Relaxed structures: amorphous Fe78B13Si9

A learned potential made each cell by melting and quenching, and DFT then relaxed it at 0 K.

A cell of the glass, with its volume free (B12Fe76Si9), relaxed in r2SCAN:
97
Lattice="10.264 0 0 0 10.264 0 0 0 10.264" pbc="T T T"
Fe 9.146 9.643 -0.001
Fe 5.437 6.424 0.398
Fe 3.252 9.864 0.412
Fe 0.164 5.542 0.463
Fe 7.836 5.855 0.603
B 5.061 8.515 0.601
Fe 2.474 3.359 0.821
Fe 4.922 1.935 0.869
B 1.981 1.196 1.014
Fe 7.196 8.588 1.092
Fe 8.763 3.544 1.164
Fe 7.424 0.997 1.266
Fe 10.218 1.618 1.419
B 1.306 7.105 1.42
Fe 9.489 7.571 1.352
Fe 6.284 4.079 1.498
Fe 1.166 9.434 1.456
B 0.509 3.815 1.635
Fe 3.282 7.776 1.759
B 5.457 7.76 2.119
Fe 5.104 9.866 2.233
Fe 1.897 5.372 2.389
Si 9.245 9.689 2.355
Fe 3.369 1.138 2.534
Si 4.172 3.536 2.454
Fe 4.558 5.872 2.715
Fe 9.681 5.616 2.772
Fe 6.962 6.492 2.757
B 7.589 3.022 2.956
B 7.83 4.668 2.983
Fe 1.854 2.872 3.096
Fe 6.028 1.724 3.282
Fe 0.781 7.993 3.264
Fe 0.752 0.712 3.524
Fe 8.561 1.295 3.473
Fe 9.771 3.316 3.502
Fe 7.103 9.363 3.496
Si 8.644 7.567 3.847
Fe 2.822 9.331 3.783
Fe 5.886 4.238 4.161
B 1.077 4.628 4.231
Fe 5.092 7.969 4.181
Fe 2.846 6.921 4.282
Fe 3.189 4.611 4.393
B 2.605 1.13 4.508
Fe 4.024 2.481 4.521
Fe 4.849 0.152 4.747
Fe 9.613 9.423 4.921
Fe 0.049 6.484 5.011
Fe 8.02 3.551 5.188
Fe 7.071 6.188 5.223
Fe 7.507 0.507 5.424
B 10.098 4.211 5.392
Fe 1.64 2.816 5.524
Fe 9.696 1.779 5.61
Si 1.558 8.242 5.604
Fe 4.622 6.018 5.712
Fe 1.341 0.23 5.82
Si 5.893 2.201 5.857
Fe 3.763 8.814 6.223
Fe 1.608 5.19 6.259
Fe 8.128 8.138 6.448
Fe 3.44 1.341 6.601
Fe 4.167 3.842 6.551
Fe 9.016 5.554 6.777
Si 5.77 7.748 6.778
Fe 6.025 10.13 7.1
Fe 0.144 7.671 7.237
Fe 10.023 3.477 7.348
Fe 6.522 4.13 7.319
Fe 7.808 2.093 7.37
Fe 2.667 6.889 7.508
Fe 9.365 10.254 7.509
Si 1.181 1.686 7.72
Fe 1.914 9.451 7.881
Fe 7.113 6.292 8.098
Fe 2.505 3.797 8.236
Fe 5.211 2.012 8.257
Fe 4.75 5.842 8.278
Si 4.05 10.11 8.276
Fe 0.701 5.601 8.463
B 0.056 8.985 8.774
Si 7.436 0.39 8.972
Fe 8.622 4.478 9.03
Fe 9.07 7.251 9.127
Fe 6.47 8.313 9.056
Fe 3.897 7.98 9.234
Fe 3.031 1.686 9.394
Fe 9.153 1.835 9.43
B 6.447 4.878 9.52
Fe 0.913 0.429 9.683
Fe 0.627 3.353 9.716
Fe 1.381 7.815 9.747
Fe 6.901 2.781 9.753
Fe 4.555 3.971 9.788
Fe 5.504 0.065 9.983
Fe 2.827 5.824 10.223

A cell of the glass, with its volume free (B14Fe80Si9), relaxed in r2SCAN:
103
Lattice="10.4137 0 0 0 10.4137 0 0 0 10.4137" pbc="T T T"
Fe 5.019 9.048 0.011
Fe 5.405 1.08 0.242
Fe 0.39 6.191 0.251
Fe 9.015 8.033 0.258
Fe 0.91 8.92 0.252
Fe 9.448 0.244 0.387
Si 2.942 10.243 0.421
B 7.665 1.335 0.528
Fe 2.583 2.179 0.611
Fe 6.772 7.133 0.715
Fe 2.526 4.601 1.003
Fe 7.158 9.755 1.118
Fe 5.477 4.516 1.23
Fe 4.528 6.683 1.253
Fe 9.078 2.916 1.357
Fe 8.512 5.61 1.412
B 0.848 3.031 1.575
B 3.663 8.467 1.649
Fe 0.849 0.944 1.736
B 7.255 4.017 1.934
Fe 2.214 6.858 1.984
Fe 6.61 2.034 2.192
Fe 4.242 2.697 2.243
Fe 0.213 4.83 2.298
Fe 10.361 7.27 2.378
Fe 4.566 10.343 2.37
Fe 2.041 9.317 2.536
Fe 9.786 9.468 2.462
Si 8.642 0.961 2.55
Si 5.738 8.288 2.643
Fe 8.07 7.879 2.724
Si 3.985 5.058 3.004
Fe 6.455 5.999 3.051
Fe 2.049 3.379 3.199
Si 2.688 1.179 3.338
Fe 8.497 4.103 3.508
Fe 6.87 10.185 3.529
Fe 10.289 2.371 3.55
Fe 5.95 3.772 3.741
Fe 3.796 7.55 3.85
Fe 1.921 5.634 3.968
Fe 5.232 1.405 4.236
B 9.544 8.322 4.179
Fe 1.224 7.881 4.315
B 0.327 4.413 4.376
Fe 9.339 6.216 4.363
Fe 7.869 2.053 4.595
Fe 0.73 10.256 4.553
Fe 3.081 9.848 4.817
Fe 3.776 3.181 4.917
Fe 8.751 10.203 4.925
Fe 7.224 7.624 5.016
Fe 5.4 9.262 5.155
Fe 1.497 2.025 5.331
Si 7.245 5.17 5.258
Fe 4.52 5.466 5.352
B 9.834 1.692 5.535
B 2.675 6.656 5.571
Fe 9.484 3.813 5.856
Fe 6.272 3.137 6.084
Fe 0.648 6.183 6.094
Fe 6.616 0.637 6.152
Fe 1.992 4.276 6.197
Fe 9.807 8.231 6.227
Fe 4.353 1.269 6.478
Fe 4.214 7.737 6.476
Fe 1.879 8.473 6.538
B 3.741 9.68 6.744
Fe 10.307 0.127 6.829
B 6.169 7.973 6.929
Fe 2.105 0.452 7.05
B 2.691 2.455 7.038
Fe 8.634 6.167 6.957
Fe 7.819 9.156 7.009
Fe 8.449 1.59 7.12
Fe 5.993 5.909 7.194
Fe 0.388 2.511 7.544
Fe 4.358 3.773 7.471
Fe 2.788 6.117 7.631
Fe 5.417 9.744 7.947
Fe 8.186 3.853 8.055
Fe 0.238 4.923 8.061
Fe 6.044 2.115 8.285
B 8.988 7.704 8.288
B 1.014 9.439 8.305
Fe 0.623 7.353 8.517
Fe 2.973 9.129 8.66
Fe 3.678 1.24 8.84
Fe 2.344 3.529 8.827
Si 4.791 7.33 8.791
Fe 9.488 9.555 8.771
Fe 7.084 7.993 8.965
Fe 7.369 0.216 9.14
Si 9.167 1.995 9.332
Fe 1.11 0.871 9.391
Fe 6.288 5.324 9.447
B 1.824 5.453 9.433
Fe 8.667 5.888 9.405
Fe 3.935 5.315 9.53
Si 4.593 3.189 9.948
Fe 0.306 3.705 10.143
Fe 2.73 7.283 10.147
Fe 7.183 3.229 10.295

A cell of the glass, with its volume free (B12Fe76Si9), relaxed in r2SCAN:
97
Lattice="10.2694 0 0 0 10.2694 0 0 0 10.2694" pbc="T T T"
Fe 5.969 1.002 0.095
Fe 4.911 5.89 0.07
Fe 7.865 9.901 0.27
Fe 3.787 10.17 0.497
Si 3.306 4.091 0.616
Fe 7.528 7.124 0.632
Fe 3.52 7.819 0.56
Fe 1.545 9.571 0.65
Fe 7.955 2.369 0.759
Fe 9.734 8.47 0.778
Si 10.222 2.768 0.942
Fe 2.103 1.949 1.186
Fe 8.768 4.668 1.195
Fe 1.085 4.702 1.396
Si 6.534 5.134 1.536
Fe 5.309 3.156 1.575
Fe 9.628 0.522 1.726
Fe 1.254 7.12 1.725
Fe 5.824 9.363 1.729
B 9.268 6.653 1.88
Fe 5.54 7.13 2.143
Fe 3.411 5.923 2.177
Fe 4.39 1.142 2.335
B 2.471 0.226 2.414
Fe 7.082 1.108 2.575
Fe 8.01 8.622 2.636
Fe 3.578 8.694 2.816
Fe 3.161 3.627 2.966
Si 0.899 9.2 2.996
Fe 7.277 3.612 3.082
Fe 9.293 2.508 3.175
B 2.714 1.703 3.315
Fe 9.729 5.014 3.297
Fe 7.698 6.222 3.338
Si 1.645 5.49 3.584
Fe 5.339 5.094 3.742
Fe 0.875 1.124 3.795
B 4.217 6.938 3.852
Fe 9.983 7.408 3.89
Fe 5.448 10.254 4.024
Fe 5.224 2.595 4.104
Fe 8.888 0.05 4.154
Fe 6.168 7.942 4.289
Fe 1.02 3.343 4.629
Fe 2.109 7.616 4.624
Fe 2.894 10.145 4.701
Fe 7.452 1.922 5.03
B 6.618 3.88 5.035
Fe 3.401 5.283 5.126
B 8.886 6.077 5.109
B 9.676 1.946 5.184
Fe 8.698 4.049 5.159
Fe 3.142 2.256 5.262
Fe 0.468 9.463 5.435
Fe 8.351 7.992 5.62
Fe 0.567 5.464 5.667
Fe 6.716 5.841 5.73
Fe 4.2 7.936 5.73
Si 6.982 9.881 5.712
Fe 5.117 1.018 6.176
Fe 5.008 3.966 6.347
Fe 1.169 1.338 6.573
B 3.15 0.593 6.726
Fe 8.966 0.641 6.739
Si 2.033 3.899 6.779
B 4.768 6.138 6.83
Fe 0.176 7.478 6.803
B 7.027 1.475 6.946
Fe 2.369 8.983 7.038
Fe 9.901 3.158 7.12
Fe 7.338 3.664 7.134
Fe 2.455 6.436 7.07
Fe 6.24 7.943 7.07
Fe 8.688 5.763 7.242
Fe 3.45 2.357 7.63
Fe 0.212 9.529 8.063
Fe 6.811 10.049 8.093
Fe 5.665 2.24 8.239
Fe 0.633 5.226 8.199
Fe 3.87 4.741 8.342
Fe 4.446 10.202 8.325
Fe 6.427 5.986 8.387
Fe 4.072 7.452 8.403
Fe 8.424 7.992 8.61
B 8.717 10.16 8.722
Fe 7.981 1.85 8.751
Fe 2.176 0.68 8.859
Fe 1.636 3.164 9.219
Si 8.918 4.057 9.157
Fe 1.307 7.781 9.162
B 2.922 9.048 9.224
Fe 10.168 1.227 9.46
Fe 6.441 3.883 9.742
Fe 5.861 8.443 9.712
Si 3.946 2.05 9.863
Fe 2.316 5.866 9.857
Fe 9.819 6.249 10.005

A cell of the glass, with its volume free (B14Fe80Si9), relaxed in r2SCAN:
103
Lattice="10.4236 0 0 0 10.4236 0 0 0 10.4236" pbc="T T T"
Fe 6.256 6.365 0.11
Fe 7.144 1.027 0.217
Si 8.743 8.731 0.15
Fe 0.752 2.507 0.373
Fe 3.537 3.891 0.351
Fe 9.529 4.272 0.395
Fe 2.141 0.474 0.687
Fe 9.922 0.141 0.817
Fe 6.127 3.918 0.854
Fe 0.103 7.356 1.031
Fe 3.462 8.875 1.003
B 7.774 5.283 1.05
Fe 4.19 6.137 1.173
Fe 4.677 1.738 1.346
Fe 1.257 4.927 1.303
B 5.469 10.147 1.253
Si 9.099 2.096 1.617
Fe 7.763 7.385 1.698
Fe 2.493 2.669 2.009
Fe 7.374 9.752 1.951
Fe 5.346 8.016 2.053
B 3.041 4.762 2.201
Fe 1.37 9.09 2.396
Fe 7.916 3.772 2.475
Fe 9.386 5.774 2.472
Fe 2.269 6.771 2.62
Si 3.093 0.36 2.772
Fe 0.581 1.002 2.776
Fe 6.793 1.705 2.822
Fe 4.779 3.925 2.763
Fe 6.601 5.684 2.811
Fe 9.359 8.793 2.874
B 8.874 0.412 2.965
Fe 0.191 3.483 3.074
B 0.284 7.258 3.146
Fe 5.304 10.276 3.283
Si 4.502 6.259 3.696
B 2.169 2.041 3.863
Fe 6.628 7.937 3.929
Fe 3.587 8.605 3.932
Fe 4.342 2.015 4.099
Fe 2.464 4.237 4.061
Fe 8.859 2.107 4.282
Fe 0.568 5.636 4.43
Fe 6.413 3.64 4.501
Fe 8.7 4.66 4.57
Fe 7.617 10.069 4.552
B 0.683 1.721 4.706
Fe 8.969 7.157 4.717
Fe 1.003 8.298 4.763
Fe 10.08 10.26 4.782
Fe 2.171 0.071 4.948
Fe 2.662 6.575 5.186
Fe 6.627 5.827 5.442
Fe 4.258 4.714 5.645
Fe 5.084 9.901 5.612
Fe 6.764 1.73 5.678
Fe 2.686 2.468 5.836
Fe 0.189 3.341 5.794
Fe 4.786 7.338 5.86
B 4.855 2.752 5.98
B 9.959 5.264 6.191
Si 6.962 8.065 6.24
B 0.985 1.198 6.33
Si 2.91 8.685 6.458
Fe 9.211 8.777 6.597
Fe 9.249 1.184 6.697
Fe 8.401 3.603 6.729
Fe 1.827 4.82 6.66
Fe 0.661 6.969 6.725
Fe 7.225 10.251 6.944
Fe 6.087 3.939 7.222
Fe 8.374 6.227 7.165
Fe 0.814 9.675 7.263
Fe 2.859 0.59 7.4
Fe 5.115 1.298 7.5
Fe 3.672 3.489 7.727
Fe 3.32 6.622 7.798
Fe 1.147 2.679 7.885
Fe 5.18 8.98 7.857
Fe 6.037 6.566 7.971
Fe 7.295 1.876 8.296
Fe 10.06 4.869 8.265
B 1.683 7.972 8.265
Fe 7.634 8.314 8.52
Fe 10.103 7.621 8.74
B 6.662 10.27 8.849
Fe 8.983 10.32 8.843
Si 9.374 2.568 9.033
Fe 3.143 9.171 9.009
Si 0.829 0.732 9.133
Fe 7.506 4.26 9.22
Fe 1.839 4.64 9.19
Fe 4.687 5.15 9.216
Si 5.315 2.763 9.429
Fe 2.958 1.968 9.466
B 4.456 7.335 9.582
Fe 4.833 0.368 9.766
Fe 8.6 6.363 9.922
B 0.281 5.87 9.996
Fe 2.305 6.865 10.083
Fe 0.979 9.048 10.063
Fe 5.982 8.724 10.237
